Relaxed crystal structures

PrCuZn (Pnma), relaxed in r2SCAN:
{"group": "Pnma", "cell": {"a": 7.248, "b": 4.523, "c": 7.41}, "sites": [["Pr", "4c", 0.0199, 0.25, 0.204], ["Cu", "4c", 0.3068, 0.25, 0.9167], ["Zn", "4c", 0.1843, 0.25, 0.5862]]}
